Relaxed point defects in HfPd5Mg6Br36 (P321)

Each is one defect in a periodic cell, named by the atoms that it adds and removes. Nearby atoms may have rearranged, and its site needn't be the most stable one. Unless it was free, the lattice is the bulk crystal's, which may come from another functional.

Li in place of one Mg atom (Br36HfLiMg5Pd5, charge +1, atomic moments summing to 1.5 μB), relaxed in r2SCAN+rVV10:
48
Lattice="-5.6362 -9.7621 0 -11.2723 0 0 0 0 -12.0661" pbc="T T T"
Hf -16.883 -9.739 -12.054
Mg -13.076 -9.746 -12.062
Mg -7.53 -6.412 -12.047
Pd -5.617 -3.217 -12.046
Br -11.237 -8.519 -10.634
Br -13.035 -5.526 -10.64
Br -9.542 -5.482 -10.605
Br -5.682 -5.242 -10.594
Br -3.821 -2.286 -10.584
Br -7.313 -2.139 -10.572
Br -14.994 -8.806 -10.507
Br -7.374 -8.591 -10.506
Br -11.373 -2.103 -10.548
Br -7.751 -4.425 -7.715
Br -5.494 -7.477 -7.568
Br -9.345 -1.258 -7.631
Br -3.654 -4.459 -7.48
Br -11.22 -4.257 -7.452
Br -9.526 -7.849 -7.414
Br -13.185 -7.465 -7.351
Br -2.137 -1.085 -7.431
Br -5.658 -1.213 -7.186
Pd -9.345 -3.271 -6.183
Mg -7.548 -6.576 -6.148
Li -13.346 -9.636 -6.014
Pd -3.776 -6.486 -6.04
Mg -13.131 -3.252 -5.949
Pd -3.844 -0.074 -5.897
Br -7.436 -2.282 -4.906
Br -5.622 -5.512 -4.697
Br -7.695 -8.711 -4.593
Br -15.137 -8.511 -4.605
Br -9.277 -5.246 -4.644
Br -11.023 -2.24 -4.634
Br -11.226 -8.818 -4.454
Br -13.378 -5.45 -4.488
Br -3.674 -2.07 -4.43
Br -12.986 -7.58 -1.479
Br -5.724 -7.624 -1.503
Br -9.45 -7.412 -1.477
Br -11.333 -4.481 -1.482
Br -3.896 -4.242 -1.463
Br -1.714 -1.131 -1.524
Br -9.36 -0.922 -1.545
Br -7.386 -4.196 -1.436
Br -5.572 -1.189 -1.417
Pd -11.258 -6.501 -0.024
Mg -13.176 -3.305 -0.006

Li in place of one Mg atom (Br36HfLiMg5Pd5, atomic moments summing to 0.8 μB), relaxed in r2SCAN+rVV10:
48
Lattice="-5.6362 -9.7621 0 -11.2723 0 0 0 0 -12.0661" pbc="T T T"
Mg -13.143 -3.337 -12.054
Pd -5.589 -3.18 -11.908
Br -11.102 -8.67 -10.901
Br -12.997 -5.651 -10.732
Br -9.535 -5.543 -10.67
Br -7.394 -8.604 -10.581
Br -5.707 -5.259 -10.555
Br -11.347 -2.127 -10.55
Br -15.059 -8.81 -10.503
Br -3.739 -2.377 -10.449
Br -7.275 -2.111 -10.443
Br -9.42 -7.726 -7.47
Br -5.557 -7.482 -7.497
Br -3.708 -4.495 -7.512
Br -7.748 -4.346 -7.536
Br -9.392 -1.242 -7.513
Br -2.063 -1.041 -7.485
Br -5.576 -0.929 -7.53
Br -13.294 -7.539 -7.431
Br -11.231 -4.264 -7.445
Pd -9.451 -9.758 -6.032
Mg -7.552 -6.524 -6.047
Pd -3.793 -6.488 -6.028
Pd -9.428 -3.268 -6.048
Mg -1.914 -3.24 -6.016
Mg -7.571 -0.002 -6.04
Br -7.7 -8.716 -4.573
Br -15.034 -8.521 -4.571
Br -5.591 -5.499 -4.623
Br -9.35 -5.262 -4.562
Br -11.187 -2.279 -4.571
Br -7.65 -2.219 -4.647
Br -3.789 -2.032 -4.598
Br -11.218 -8.835 -4.539
Br -13.379 -5.42 -4.535
Br -12.919 -7.646 -1.604
Br -9.378 -7.37 -1.632
Br -9.416 -0.952 -1.561
Br -5.698 -7.628 -1.521
Br -11.346 -4.498 -1.518
Br -1.747 -1.157 -1.498
Br -3.912 -4.203 -1.404
Br -7.373 -4.096 -1.333
Br -5.468 -1.076 -1.156
Pd -11.219 -6.57 -0.158
Hf -16.833 -9.759 -0.002
Li -13.291 -9.759 -0.004
Mg -7.497 -6.421 -0.025

Li in place of one Mg atom (Br36HfLiMg5Pd5, charge +3), loosely relaxed in r2SCAN+rVV10:
48
Lattice="-5.6362 -9.7621 0 -11.2723 0 0 0 0 -12.0661" pbc="T T T"
Hf -16.784 -9.629 -12.01
Pd -11.044 -6.422 -12.039
Pd -5.466 -3.12 -11.972
Mg -7.391 -6.327 -11.886
Br -11.039 -8.517 -10.702
Br -12.873 -5.445 -10.67
Br -3.607 -2.2 -10.624
Br -11.172 -2.033 -10.566
Br -14.835 -8.719 -10.515
Br -9.388 -5.393 -10.474
Br -5.532 -5.113 -10.481
Br -7.214 -2.034 -10.547
Br -7.224 -8.535 -10.427
Br -5.779 -1.02 -8.206
Br -9.459 -7.677 -7.823
Br -3.368 -5.202 -7.735
Br -2.123 -1.035 -7.711
Br -11.28 -4.144 -7.6
Br -7.721 -4.492 -7.51
Br -9.205 -1.364 -7.385
Br -5.443 -7.898 -6.991
Br -13.054 -7.239 -6.988
Pd -4.1 -0.07 -6.63
Pd -9.471 -3.461 -6.058
Mg -1.927 -3.177 -6.105
Mg -7.626 -6.718 -6.034
Pd -3.842 -6.565 -5.62
Br -11.772 -8.844 -5.443
Br -4.258 -2.204 -5.347
Li -8.592 -0.543 -5.13
Br -9.658 -5.575 -4.78
Br -8.298 -8.917 -4.731
Br -5.747 -5.501 -4.551
Br -11.187 -2.328 -4.609
Br -7.72 -2.777 -4.438
Br -13.55 -5.115 -4.319
Br -15.021 -8.289 -3.92
Br -1.563 -1.026 -1.569
Br -9.244 -0.766 -1.585
Br -12.699 -7.438 -1.524
Br -5.637 -7.45 -1.357
Br -9.231 -7.337 -1.396
Br -11.088 -4.404 -1.438
Br -3.822 -4.135 -1.435
Br -5.444 -1.136 -1.423
Br -7.376 -4.049 -1.199
Mg -12.961 -9.584 -0.084
Mg -12.971 -3.227 -0.071

Li in place of one Mg atom (Br36HfLiMg5Pd5, charge +2, atomic moments summing to 0.8 μB), relaxed in r2SCAN+rVV10:
48
Lattice="-5.6362 -9.7621 0 -11.2723 0 0 0 0 -12.0661" pbc="T T T"
Hf -16.803 -9.605 -12
Pd -5.523 -3.108 -12.026
Mg -7.453 -6.321 -11.919
Br -11.148 -8.411 -10.675
Br -12.936 -5.406 -10.726
Br -3.685 -2.138 -10.666
Br -11.251 -2.004 -10.564
Br -7.27 -2.045 -10.598
Br -14.882 -8.706 -10.494
Br -9.449 -5.383 -10.545
Br -5.57 -5.096 -10.52
Br -7.278 -8.538 -10.438
Br -5.663 -1.062 -8.098
Br -9.372 -7.767 -7.737
Br -3.317 -5.234 -7.739
Br -11.227 -4.179 -7.558
Br -2.098 -1.117 -7.64
Br -7.695 -4.506 -7.513
Br -9.144 -1.355 -7.456
Br -5.465 -7.883 -7.034
Br -13.008 -7.282 -6.97
Pd -4.03 -0.129 -6.493
Pd -9.395 -3.421 -6.056
Mg -7.658 -6.723 -6.024
Mg -13.118 -3.23 -6.037
Pd -3.832 -6.607 -5.652
Br -11.722 -8.841 -5.36
Br -4.118 -2.242 -5.167
Li -8.561 -0.506 -5.209
Br -8.217 -8.92 -4.657
Br -9.555 -5.48 -4.683
Br -11.122 -2.283 -4.61
Br -5.731 -5.56 -4.548
Br -7.635 -2.648 -4.5
Br -13.515 -5.206 -4.31
Br -15.092 -8.353 -3.962
Br -1.591 -1.001 -1.556
Br -9.273 -0.762 -1.559
Br -12.778 -7.453 -1.548
Br -11.154 -4.362 -1.497
Br -3.842 -4.112 -1.472
Br -5.518 -1.128 -1.477
Br -5.653 -7.452 -1.357
Br -9.301 -7.338 -1.435
Br -7.333 -4.124 -1.32
Mg -12.959 -9.58 -0.052
Mg -13.021 -3.2 -0.095
Pd -11.118 -6.387 -0.039

Li in place of one Mg atom (Br108Hf3LiMg17Pd15, charge -1), relaxed in r2SCAN+rVV10:
144
Lattice="11.2723 0 -12.0661 -5.6362 9.7621 -12.0661 5.6362 9.7621 12.0661" pbc="T T T"
Br 7.559 8.512 -19.579
Br 3.592 8.717 -19.573
Br 5.749 12.055 -19.573
Pd 7.524 6.495 -18.105
Pd 1.864 9.762 -18.097
Pd 7.521 13.029 -18.105
Br 5.753 7.477 -16.638
Br 3.604 10.804 -16.641
Br 7.561 11.001 -16.648
Br 3.879 8.612 -13.601
Br 7.517 8.819 -13.598
Br 5.515 11.867 -13.591
Br 5.567 5.279 -13.528
Br 9.522 5.499 -13.513
Br 0.02 8.501 -13.52
Br 9.568 11.936 -13.532
Br 1.793 12.068 -13.526
Br 7.385 15.254 -13.521
Pd 5.645 3.257 -12.069
Mg 9.374 3.283 -12.06
Mg 3.696 6.434 -12.075
Pd 0.004 6.511 -12.064
Hf -5.529 9.764 -12.067
Li -1.788 9.763 -12.063
Hf 5.629 9.762 -12.067
Mg 9.475 9.762 -12.067
Pd 0.005 13.014 -12.071
Mg 3.695 13.09 -12.057
Mg 9.375 16.24 -12.072
Pd 5.644 16.267 -12.063
Br 9.521 1.145 -10.556
Br 3.894 4.251 -10.603
Br 7.385 4.276 -10.615
Br 11.203 4.486 -10.602
Br 1.793 7.459 -10.61
Br -1.683 7.581 -10.608
Br 9.57 7.588 -10.598
Br 0.018 11.027 -10.611
Br 11.282 11.003 -10.605
Br 9.522 14.024 -10.619
Br 1.755 14.051 -10.602
Br 5.567 14.245 -10.606
Br 7.425 17.206 -10.59
Br 5.515 7.658 -10.542
Br -3.767 10.711 -10.505
Br 7.517 10.706 -10.536
Br 3.88 10.913 -10.529
Br 11.163 17.418 -10.533
Br 1.962 5.261 -7.521
Br 13.228 5.274 -7.514
Br -2.057 5.43 -7.526
Br 9.219 5.435 -7.52
Br 7.561 8.521 -7.502
Br 3.605 8.72 -7.498
Br 0.105 8.826 -7.537
Br 11.371 8.821 -7.517
Br 1.91 11.81 -7.454
Br -1.997 11.981 -7.463
Br 5.749 12.046 -7.496
Br 9.277 11.971 -7.453
Br 7.591 15.026 -7.518
Br 3.59 15.203 -7.508
Br 5.725 18.588 -7.507
Br 7.535 2.049 -7.444
Br 3.644 2.205 -7.436
Br 5.73 5.505 -7.45
Br 13.177 11.81 -7.446
Br 0.094 15.271 -7.449
Br 11.365 15.262 -7.447
Mg -1.886 9.763 -6.061
Mg 9.399 3.244 -6.035
Pd 1.887 3.263 -6.026
Mg 3.757 6.513 -6.034
Pd 7.522 6.498 -6.036
Pd 1.867 9.763 -6.04
Mg 9.386 9.764 -6.036
Pd 13.141 9.762 -6.03
Mg 3.758 13.012 -6.032
Pd 7.522 13.025 -6.035
Pd 1.886 16.262 -6.025
Mg 9.397 16.285 -6.036
Br 0.094 4.261 -4.618
Br 11.364 4.253 -4.615
Br 5.752 7.485 -4.578
Br -1.99 7.557 -4.632
Br 9.277 7.556 -4.621
Br 1.898 7.714 -4.623
Br 13.176 7.715 -4.616
Br 0.093 10.7 -4.562
Br 3.598 10.811 -4.567
Br 7.56 11.003 -4.569
Br 5.734 14.018 -4.616
Br -2.052 14.089 -4.551
Br 9.224 14.088 -4.558
Br 3.639 17.311 -4.601
Br 7.54 17.475 -4.617
Br 5.74 0.936 -4.53
Br 3.583 4.331 -4.546
Br 7.59 4.498 -4.55
Br 11.37 10.7 -4.548
Br 1.951 14.255 -4.55
Br 13.233 14.259 -4.547
Br 1.87 18.573 -1.562
Br -0.111 2.108 -1.537
Br 3.952 2.182 -1.458
Br 5.561 5.288 -1.482
Br 1.74 5.485 -1.461
Br 9.526 5.512 -1.459
Br 0.013 8.523 -1.461
Br 11.292 8.524 -1.453
Br 3.881 8.614 -1.529
Br 15.156 8.617 -1.507
Br 7.52 8.815 -1.53
Br 5.524 11.864 -1.526
Br 9.566 11.938 -1.463
Br 1.802 12.078 -1.457
Br 13.061 12.08 -1.476
Br -0.068 15.038 -1.466
Br 7.392 15.241 -1.467
Br 3.881 15.283 -1.45
Mg 3.736 6.416 -0.012
Pd 0.006 6.504 0.002
Hf 5.636 9.763 0
Mg 9.478 9.761 0.002
Pd 0.006 13.021 -0.003
Mg 3.735 13.11 0.01
Br 3.884 4.243 1.449
Br 1.803 7.45 1.453
Br 9.568 7.584 1.466
Br 5.523 7.661 1.527
Br 7.518 10.71 1.53
Br 3.878 10.91 1.527
Br 11.288 11.002 1.456
Br 1.74 14.044 1.458
Br 5.559 14.237 1.48
Br 7.564 8.524 4.581
Br 3.601 8.722 4.57
Br 5.752 12.035 4.581
Mg 3.768 6.515 6.036
Mg 3.765 13.011 6.034
Mg 9.387 9.764 6.061
Br 5.749 7.474 7.506
Br 3.598 10.805 7.503
Br 7.558 11.01 7.516
